Relaxed structures: amorphous Ba2Nb2O7 on 4H-SiC

The learned potential PET-MAD made the insulator by melting and quenching. DFT then relaxed each cell, the stacks only partly.

A periodic stack with two interfaces, and hydrogen caps where the channel is cut (Ba16C120H24Nb16O68Si120), relaxed in r2SCAN:
364
Lattice="9.2284 5.328 0 -9.2284 5.328 0 0 0 49.6595" pbc="T T T"
Si 6.155 5.216 -0.004
Si 0.01 10.641 0.029
Si 4.554 2.656 0.088
Si -0.03 5.298 0.092
Si 3.064 5.362 0.059
Si -1.494 7.996 0.102
Si 1.544 7.992 0.065
C 0.012 1.784 0.542
C -1.583 4.433 0.549
C 6.145 7.054 0.537
C 1.53 4.442 0.64
C 4.57 4.434 0.646
C -4.597 4.464 0.559
C 3.089 7.13 0.62
C -3.08 7.165 0.648
C 1.532 9.753 0.647
C -6.174 7.087 0.653
C 0.014 7.079 0.67
C -1.511 9.762 0.678
Si 0.001 1.778 2.476
Si -4.606 4.442 2.467
Si -1.555 4.432 2.477
Si 1.538 4.436 2.527
Si 4.605 4.442 2.53
Si 7.696 4.442 2.539
Si -6.158 7.098 2.523
Si -3.079 7.113 2.531
Si 0.004 7.1 2.547
Si 3.084 7.113 2.513
Si 6.152 7.095 2.458
Si 1.54 9.764 2.522
C -1.538 0.888 3.142
C 1.538 0.888 3.142
C -6.152 3.552 3.142
C -3.076 3.552 3.142
C 0 3.552 3.142
C 3.076 3.552 3.142
C 6.152 3.552 3.142
C -4.614 6.216 3.142
C -1.538 6.216 3.142
C 1.538 6.216 3.142
C 4.614 6.216 3.142
C 0 8.88 3.142
Si -1.538 0.888 5.036
Si 1.538 0.888 5.036
Si -6.152 3.552 5.036
Si -3.076 3.552 5.036
Si 0 3.552 5.036
Si 3.076 3.552 5.036
Si 6.152 3.552 5.036
Si -4.614 6.216 5.036
Si -1.538 6.216 5.036
Si 1.538 6.216 5.036
Si 4.614 6.216 5.036
Si 0 8.88 5.036
C -3.076 1.776 5.666
C 0 1.776 5.666
C 3.076 1.776 5.666
C -7.69 4.44 5.666
C -4.614 4.44 5.666
C -1.538 4.44 5.666
C 1.538 4.44 5.666
C 4.614 4.44 5.666
C 7.69 4.44 5.666
C -3.076 7.104 5.666
C 0 7.104 5.666
C 3.076 7.104 5.666
Si -3.076 1.776 7.554
Si 0 1.776 7.554
Si 3.076 1.776 7.554
Si -7.69 4.44 7.554
Si -4.614 4.44 7.554
Si -1.538 4.44 7.554
Si 1.538 4.44 7.554
Si 4.614 4.44 7.554
Si 7.69 4.44 7.554
Si -3.076 7.104 7.554
Si 0 7.104 7.554
Si 3.076 7.104 7.554
C 0 0 8.178
C -4.614 2.664 8.178
C -1.538 2.664 8.178
C 1.538 2.664 8.178
C 4.614 2.664 8.178
C -6.152 5.328 8.178
C -3.076 5.328 8.178
C 0 5.328 8.178
C 3.076 5.328 8.178
C 6.152 5.328 8.178
C -1.538 7.992 8.178
C 1.538 7.992 8.178
Si 0 0 10.071
Si -4.614 2.664 10.071
Si -1.538 2.664 10.071
Si 1.538 2.664 10.071
Si 4.614 2.664 10.071
Si -6.152 5.328 10.071
Si -3.076 5.328 10.071
Si 0 5.328 10.071
Si 3.076 5.328 10.071
Si 6.152 5.328 10.071
Si -1.538 7.992 10.071
Si 1.538 7.992 10.071
C -3.076 1.776 10.702
C 0 1.776 10.702
C 3.076 1.776 10.702
C -7.69 4.44 10.702
C -4.614 4.44 10.702
C -1.538 4.44 10.702
C 1.538 4.44 10.702
C 4.614 4.44 10.702
C 7.69 4.44 10.702
C -3.076 7.104 10.702
C 0 7.104 10.702
C 3.076 7.104 10.702
H -3.076 1.776 11.772
H 0 1.776 11.772
H 3.076 1.776 11.772
H -7.69 4.44 11.772
H -4.614 4.44 11.772
H -1.538 4.44 11.772
H 1.538 4.44 11.772
H 4.614 4.44 11.772
H 7.69 4.44 11.772
H -3.076 7.104 11.772
H 0 7.104 11.772
H 3.076 7.104 11.772
H -3.076 1.776 15.632
H 0 1.776 15.632
H 3.076 1.776 15.632
H -7.69 4.44 15.632
H -4.614 4.44 15.632
H -1.538 4.44 15.632
H 1.538 4.44 15.632
H 4.614 4.44 15.632
H 7.69 4.44 15.632
H -3.076 7.104 15.632
H 0 7.104 15.632
H 3.076 7.104 15.632
C -3.076 1.776 16.702
C 0 1.776 16.702
C 3.076 1.776 16.702
C -7.69 4.44 16.702
C -4.614 4.44 16.702
C -1.538 4.44 16.702
C 1.538 4.44 16.702
C 4.614 4.44 16.702
C 7.69 4.44 16.702
C -3.076 7.104 16.702
C 0 7.104 16.702
C 3.076 7.104 16.702
Si 0 0 17.333
Si -4.614 2.664 17.333
Si -1.538 2.664 17.333
Si 1.538 2.664 17.333
Si 4.614 2.664 17.333
Si -6.152 5.328 17.333
Si -3.076 5.328 17.333
Si 0 5.328 17.333
Si 3.076 5.328 17.333
Si 6.152 5.328 17.333
Si -1.538 7.992 17.333
Si 1.538 7.992 17.333
C 0 0 19.227
C -4.614 2.664 19.227
C -1.538 2.664 19.227
C 1.538 2.664 19.227
C 4.614 2.664 19.227
C -6.152 5.328 19.227
C -3.076 5.328 19.227
C 0 5.328 19.227
C 3.076 5.328 19.227
C 6.152 5.328 19.227
C -1.538 7.992 19.227
C 1.538 7.992 19.227
Si -3.076 1.776 19.85
Si 0 1.776 19.85
Si 3.076 1.776 19.85
Si -7.69 4.44 19.85
Si -4.614 4.44 19.85
Si -1.538 4.44 19.85
Si 1.538 4.44 19.85
Si 4.614 4.44 19.85
Si 7.69 4.44 19.85
Si -3.076 7.104 19.85
Si 0 7.104 19.85
Si 3.076 7.104 19.85
C -3.076 1.776 21.738
C 0 1.776 21.738
C 3.076 1.776 21.738
C -7.69 4.44 21.738
C -4.614 4.44 21.738
C -1.538 4.44 21.738
C 1.538 4.44 21.738
C 4.614 4.44 21.738
C 7.69 4.44 21.738
C -3.076 7.104 21.738
C 0 7.104 21.738
C 3.076 7.104 21.738
Si -1.538 0.888 22.369
Si 1.538 0.888 22.369
Si -6.152 3.552 22.369
Si -3.076 3.552 22.369
Si 0 3.552 22.369
Si 3.076 3.552 22.369
Si 6.152 3.552 22.369
Si -4.614 6.216 22.369
Si -1.538 6.216 22.369
Si 1.538 6.216 22.369
Si 4.614 6.216 22.369
Si 0 8.88 22.369
C -1.538 0.888 24.262
C 1.538 0.888 24.262
C -6.152 3.552 24.262
C -3.076 3.552 24.262
C 0 3.552 24.262
C 3.076 3.552 24.262
C 6.152 3.552 24.262
C -4.614 6.216 24.262
C -1.538 6.216 24.262
C 1.538 6.216 24.262
C 4.614 6.216 24.262
C 0 8.88 24.262
Si -0.007 1.768 24.897
Si 3.074 1.783 24.91
Si -7.686 4.437 24.891
Si -4.617 4.447 24.89
Si -1.538 4.437 24.858
Si 1.534 4.432 24.866
Si 4.618 4.429 24.918
Si 7.682 4.443 24.917
Si -3.075 7.109 24.877
Si 0.001 7.116 24.88
Si 3.086 7.099 24.926
Si 6.151 7.102 24.896
C -1.531 4.443 26.724
C 1.503 4.425 26.73
C -3.062 7.11 26.74
C -3.078 1.789 26.78
C -0.02 1.75 26.807
C 3.063 1.797 26.841
C -7.669 4.431 26.775
C 4.614 4.405 26.804
C -4.613 4.477 26.795
C 7.668 4.457 26.824
C 0.005 7.144 26.777
C 3.102 7.085 26.873
Si -3.039 5.358 27.337
Si -0.007 5.364 27.271
Si -4.568 2.707 27.417
Si -1.554 2.678 27.376
Si 1.492 2.665 27.389
Si 3.055 5.234 27.433
Si -6.159 5.351 27.409
Si -1.558 8.01 27.4
Si 1.553 7.99 27.429
Si 0.008 10.611 27.431
Si 6.098 5.346 27.497
Si -4.574 7.96 27.483
O -0.025 5.444 28.944
O -1.549 2.851 29.042
O 2.861 4.955 28.998
O -2.87 5.365 28.982
O -1.647 7.955 29.046
O 1.275 2.689 29.086
O -4.377 2.935 29.067
O -6.238 5.376 29.104
O 5.966 5.471 29.09
O -4.424 7.7 29.085
O 1.595 8.06 29.095
O 0.158 10.47 29.053
Nb 0.306 4.033 30.075
Nb -7.415 4.35 30.214
Nb -3.066 3.692 30.357
Nb -2.655 6.983 30.372
Ba 3.587 6.46 30.664
Ba 7.668 5.827 30.82
Ba 3.181 2.275 31.009
O -1.171 3.74 31.249
O -3.64 5.256 31.297
O 1.471 4.4 31.418
O 2.916 8.851 31.378
O -1.222 6.654 31.46
O -3.511 2.434 31.586
O -8.192 5.398 31.588
O -3.459 8.153 31.584
O 8.147 5.216 33.43
O 1.311 2.093 33.473
Ba -1.704 8.04 33.513
Ba -0.208 4.158 33.63
Ba -4.447 4.337 33.789
Nb -8.489 5.703 33.855
O -7.251 4.362 34.224
O -2.244 3.267 34.512
O -3.445 6.875 35.074
Ba 6.998 6.517 35.587
O 0.258 0.56 35.695
O -0.918 7.492 36.168
O -5.025 3.596 36.383
Nb -2.649 7.063 36.717
Ba 1.437 9.129 36.706
O -2.943 5.341 37.588
O -3.348 8.516 37.58
Nb -3.981 3.687 37.878
O -2.619 2.429 38.007
O 3.927 7.525 38.772
Ba 5.113 5.126 39.393
O -7.436 4.326 39.461
O -4.697 4.51 39.48
Ba -0.492 2.754 39.742
O 2.437 4.276 39.76
O 8.27 5.54 39.902
O -0.829 8.011 40.243
O -0.914 5.201 40.325
Nb 3.283 8.451 40.348
Nb 0.182 9.574 40.534
O 1.601 7.69 41.038
Nb -0.044 6.44 41.321
O 4.401 6.874 41.343
Ba -3.477 5.69 41.355
Nb 2.453 3.965 41.532
O 1.358 2.492 41.772
O 4.261 3.652 41.884
O -5.443 3.987 41.924
O -2.552 3.476 42.171
O 1.389 5.416 42.281
O 0.384 9.906 42.334
O -1.19 6.823 42.647
Nb -3.718 2.213 42.793
O 6.635 6.212 43.44
Ba 1.994 8.019 43.684
Ba -2.881 8.893 43.671
Ba 0.493 1.322 43.981
O 4.584 7.993 44.342
O 2.713 2.007 45.386
O 1.156 9.871 45.426
O -3.094 7.001 45.556
O 1.948 4.74 45.744
O 0.62 7.244 45.784
O 4.796 3.872 45.936
O -1.567 9.211 45.919
Ba -4.797 4.824 46.333
Ba 6.076 6.593 46.46
Nb 3.037 3.301 46.574
Nb 0.147 9.074 46.725
Nb 1.357 6.025 47.014
Nb -3.031 8.004 47.033
O -1.573 2.551 47.893
O -4.645 2.703 47.925
O 4.457 2.626 48.048
O 1.794 2.851 47.993
O -6.33 5.352 48.031
O 2.947 5.443 48.035
O -3.111 5.889 47.98
O 1.428 7.882 48.034
O 0.005 10.409 48.036
O 6.163 4.742 48.095
O 0.035 5.334 48.052
O -1.346 7.945 48.087
Si -1.558 2.63 49.486
Si -4.6 2.683 49.54
Si 1.568 2.672 49.63
Si -6.178 5.319 49.609
Si -3.091 5.432 49.565

A periodic stack with two interfaces, and hydrogen caps where the channel is cut (Ba16C120H24Nb16O68Si120), relaxed in r2SCAN:
364
Lattice="9.2284 5.328 0 -9.2284 5.328 0 0 0 49.7569" pbc="T T T"
Si -4.582 2.664 0.013
Si 0.001 5.345 0.028
Si 3.066 5.302 0.022
Si -4.604 7.949 0.037
Si 1.511 8.025 0.049
Si -3.096 5.316 0.074
Si -1.537 7.988 0.064
C 6.181 7.069 0.515
C -0.009 1.802 0.596
C -4.613 4.413 0.645
C 1.533 4.445 0.607
C 4.614 4.424 0.582
C -7.708 4.454 0.611
C -6.155 7.086 0.588
C 0.006 7.109 0.639
C 3.08 7.105 0.604
C -1.531 9.768 0.613
C -1.533 4.478 0.678
C -3.075 7.09 0.671
Si -0.001 1.78 2.482
Si -7.697 4.447 2.497
Si -4.616 4.434 2.522
Si -1.533 4.445 2.537
Si 1.535 4.437 2.506
Si 4.617 4.436 2.504
Si 7.692 4.446 2.498
Si -6.156 7.098 2.487
Si -3.078 7.099 2.538
Si 0.001 7.106 2.529
Si 3.077 7.107 2.515
Si 6.164 7.09 2.478
C -1.538 0.888 3.142
C 1.538 0.888 3.142
C -6.152 3.552 3.142
C -3.076 3.552 3.142
C 0 3.552 3.142
C 3.076 3.552 3.142
C 6.152 3.552 3.142
C -4.614 6.216 3.142
C -1.538 6.216 3.142
C 1.538 6.216 3.142
C 4.614 6.216 3.142
C 0 8.88 3.142
Si -1.538 0.888 5.036
Si 1.538 0.888 5.036
Si -6.152 3.552 5.036
Si -3.076 3.552 5.036
Si 0 3.552 5.036
Si 3.076 3.552 5.036
Si 6.152 3.552 5.036
Si -4.614 6.216 5.036
Si -1.538 6.216 5.036
Si 1.538 6.216 5.036
Si 4.614 6.216 5.036
Si 0 8.88 5.036
C -3.076 1.776 5.666
C 0 1.776 5.666
C 3.076 1.776 5.666
C -7.69 4.44 5.666
C -4.614 4.44 5.666
C -1.538 4.44 5.666
C 1.538 4.44 5.666
C 4.614 4.44 5.666
C 7.69 4.44 5.666
C -3.076 7.104 5.666
C 0 7.104 5.666
C 3.076 7.104 5.666
Si -3.076 1.776 7.554
Si 0 1.776 7.554
Si 3.076 1.776 7.554
Si -7.69 4.44 7.554
Si -4.614 4.44 7.554
Si -1.538 4.44 7.554
Si 1.538 4.44 7.554
Si 4.614 4.44 7.554
Si 7.69 4.44 7.554
Si -3.076 7.104 7.554
Si 0 7.104 7.554
Si 3.076 7.104 7.554
C 0 0 8.178
C -4.614 2.664 8.178
C -1.538 2.664 8.178
C 1.538 2.664 8.178
C 4.614 2.664 8.178
C -6.152 5.328 8.178
C -3.076 5.328 8.178
C 0 5.328 8.178
C 3.076 5.328 8.178
C 6.152 5.328 8.178
C -1.538 7.992 8.178
C 1.538 7.992 8.178
Si 0 0 10.071
Si -4.614 2.664 10.071
Si -1.538 2.664 10.071
Si 1.538 2.664 10.071
Si 4.614 2.664 10.071
Si -6.152 5.328 10.071
Si -3.076 5.328 10.071
Si 0 5.328 10.071
Si 3.076 5.328 10.071
Si 6.152 5.328 10.071
Si -1.538 7.992 10.071
Si 1.538 7.992 10.071
C -3.076 1.776 10.702
C 0 1.776 10.702
C 3.076 1.776 10.702
C -7.69 4.44 10.702
C -4.614 4.44 10.702
C -1.538 4.44 10.702
C 1.538 4.44 10.702
C 4.614 4.44 10.702
C 7.69 4.44 10.702
C -3.076 7.104 10.702
C 0 7.104 10.702
C 3.076 7.104 10.702
H -3.076 1.776 11.772
H 0 1.776 11.772
H 3.076 1.776 11.772
H -7.69 4.44 11.772
H -4.614 4.44 11.772
H -1.538 4.44 11.772
H 1.538 4.44 11.772
H 4.614 4.44 11.772
H 7.69 4.44 11.772
H -3.076 7.104 11.772
H 0 7.104 11.772
H 3.076 7.104 11.772
H -3.076 1.776 15.632
H 0 1.776 15.632
H 3.076 1.776 15.632
H -7.69 4.44 15.632
H -4.614 4.44 15.632
H -1.538 4.44 15.632
H 1.538 4.44 15.632
H 4.614 4.44 15.632
H 7.69 4.44 15.632
H -3.076 7.104 15.632
H 0 7.104 15.632
H 3.076 7.104 15.632
C -3.076 1.776 16.702
C 0 1.776 16.702
C 3.076 1.776 16.702
C -7.69 4.44 16.702
C -4.614 4.44 16.702
C -1.538 4.44 16.702
C 1.538 4.44 16.702
C 4.614 4.44 16.702
C 7.69 4.44 16.702
C -3.076 7.104 16.702
C 0 7.104 16.702
C 3.076 7.104 16.702
Si 0 0 17.333
Si -4.614 2.664 17.333
Si -1.538 2.664 17.333
Si 1.538 2.664 17.333
Si 4.614 2.664 17.333
Si -6.152 5.328 17.333
Si -3.076 5.328 17.333
Si 0 5.328 17.333
Si 3.076 5.328 17.333
Si 6.152 5.328 17.333
Si -1.538 7.992 17.333
Si 1.538 7.992 17.333
C 0 0 19.227
C -4.614 2.664 19.227
C -1.538 2.664 19.227
C 1.538 2.664 19.227
C 4.614 2.664 19.227
C -6.152 5.328 19.227
C -3.076 5.328 19.227
C 0 5.328 19.227
C 3.076 5.328 19.227
C 6.152 5.328 19.227
C -1.538 7.992 19.227
C 1.538 7.992 19.227
Si -3.076 1.776 19.85
Si 0 1.776 19.85
Si 3.076 1.776 19.85
Si -7.69 4.44 19.85
Si -4.614 4.44 19.85
Si -1.538 4.44 19.85
Si 1.538 4.44 19.85
Si 4.614 4.44 19.85
Si 7.69 4.44 19.85
Si -3.076 7.104 19.85
Si 0 7.104 19.85
Si 3.076 7.104 19.85
C -3.076 1.776 21.738
C 0 1.776 21.738
C 3.076 1.776 21.738
C -7.69 4.44 21.738
C -4.614 4.44 21.738
C -1.538 4.44 21.738
C 1.538 4.44 21.738
C 4.614 4.44 21.738
C 7.69 4.44 21.738
C -3.076 7.104 21.738
C 0 7.104 21.738
C 3.076 7.104 21.738
Si -1.538 0.888 22.368
Si 1.538 0.888 22.368
Si -6.152 3.552 22.368
Si -3.076 3.552 22.368
Si 0 3.552 22.368
Si 3.076 3.552 22.368
Si 6.152 3.552 22.368
Si -4.614 6.216 22.368
Si -1.538 6.216 22.368
Si 1.538 6.216 22.368
Si 4.614 6.216 22.368
Si 0 8.88 22.368
C -1.538 0.888 24.262
C 1.538 0.888 24.262
C -6.152 3.552 24.262
C -3.076 3.552 24.262
C 0 3.552 24.262
C 3.076 3.552 24.262
C 6.152 3.552 24.262
C -4.614 6.216 24.262
C -1.538 6.216 24.262
C 1.538 6.216 24.262
C 4.614 6.216 24.262
C 0 8.88 24.262
Si -0.003 1.778 24.895
Si 3.078 1.776 24.881
Si -7.688 4.439 24.878
Si -4.617 4.438 24.88
Si -1.536 4.445 24.921
Si 1.537 4.441 24.905
Si 4.616 4.43 24.892
Si -3.078 7.103 24.908
Si 0.003 7.098 24.913
Si 3.074 7.104 24.903
Si 6.146 7.104 24.875
Si -1.535 9.764 24.894
C -0.011 1.782 26.809
C -7.682 4.449 26.761
C -4.623 4.436 26.768
C -1.54 4.447 26.845
C 1.542 4.437 26.79
C 4.626 4.415 26.781
C -6.156 7.101 26.774
C -3.085 7.098 26.813
C 0.011 7.095 26.803
C 3.072 7.109 26.807
C 6.132 7.098 26.755
C -1.529 9.764 26.786
Si 6.154 5.316 27.343
Si -4.62 2.668 27.387
Si -1.575 2.655 27.403
Si 1.541 2.672 27.369
Si -6.15 5.331 27.37
Si -3.099 5.327 27.417
Si 3.093 5.312 27.436
Si -4.625 7.977 27.424
Si 1.527 8.007 27.4
Si 0.008 10.648 27.383
Si 0.028 5.332 27.517
Si -1.524 7.973 27.457
O -1.726 2.541 29.038
O 1.622 2.59 29.048
O -9.085 5.253 29.034
O 3.199 5.286 29.017
O 6.16 5.406 29.012
O -1.526 7.966 29.044
O 4.441 2.566 29.105
O -4.517 2.76 29.071
O -3.339 5.252 29.067
O 0.122 5.287 29.129
O -6.12 5.35 29.064
O 1.532 8.196 29.055
Nb 2.961 2.085 30.322
Nb 6.115 6.859 30.252
Nb 1.296 9.723 30.304
Nb -4.534 4.477 30.366
Ba -0.347 3.59 30.806
Ba 2.209 6.303 30.819
Ba -2.714 8.745 30.844
O -6.168 3.739 31.076
O -7.547 6.167 31.176
O -3.252 3.492 31.288
O 4.786 6.278 31.404
O -1.777 1.115 31.457
O 2.756 3.391 31.501
O -4.676 6.144 31.532
O 0.207 9.159 31.654
O -2.436 7.206 32.949
Ba 0.181 0.66 33.306
Nb -3.874 6.206 33.492
O -1.075 3.008 33.569
Ba 5.709 7.217 33.577
O -4.729 4.384 33.917
O 0.529 5.411 34.13
O -4.829 7.263 34.514
Ba -0.514 7.858 34.68
Nb -0.856 4.381 34.771
O 1.492 9.586 34.786
O -2.444 5.437 34.904
O 7.135 5.36 35.037
Nb -5.991 3.872 35.244
O 3.529 7.372 35.236
Ba 2.608 5.01 35.939
O -0.314 3.671 36.358
O -5.59 4.677 36.842
Nb 6.685 4.766 36.762
O 0.732 6.775 36.867
O -1.833 8.407 36.885
O 4.898 4.377 37.068
Ba -3.865 6.779 37.711
O 7.235 5.883 38.168
O 1.666 4.62 38.523
Nb 1.053 6.548 38.618
Ba -1.202 3.09 38.751
O 2.716 7.181 38.847
O 3.059 1.896 39.072
Ba -6.66 4.457 39.222
O -3.806 4.571 39.458
O -0.612 5.795 39.641
O 0.381 8.175 39.758
Nb 2.312 3.385 39.869
O -2.749 7.674 40.214
Ba 5.943 5.036 40.409
O 0.749 2.916 40.718
Nb -1.031 7.314 40.737
O -2.679 2.312 40.99
O 3.481 4.252 40.962
Nb -3.834 3.769 41.121
O -5.609 3.389 41.492
O -1.533 9.186 42.116
O -3.053 4.792 42.437
O -0.511 6.593 42.384
Ba -0.797 3.547 42.953
Ba 2.119 7.399 43.181
Nb -0.784 9.94 43.704
O -0.887 1.114 43.767
Ba -2.89 7.02 43.783
O 0.964 9.471 43.795
O -1.744 9.36 45.219
O -1.382 3.998 45.51
O 3.013 7.092 45.538
O 5.008 2.914 45.553
O -2.169 6.623 46.136
Ba -1.523 1.279 46.52
Ba -6.409 6.856 46.539
Nb -3.003 8.479 46.94
Nb -1.601 5 47.059
Nb 3.035 7.132 47.34
O 6.16 4.938 47.964
O -0.073 0.109 48.061
O 1.538 2.748 48.077
O -1.572 3.119 48.128
O -6.085 5.159 48.112
O -0.088 5.42 48.105
O 3.069 5.411 48.09
O -4.41 7.913 48.132
O 1.543 7.929 48.121
O 4.597 7.886 48.073
O -3.114 5.254 48.181
O -1.63 7.934 48.194
Si -0.006 0.033 49.653
Si -1.514 2.746 49.734
Si 1.527 2.666 49.67
Si 6.172 5.243 49.654
Si -6.152 5.288 49.697
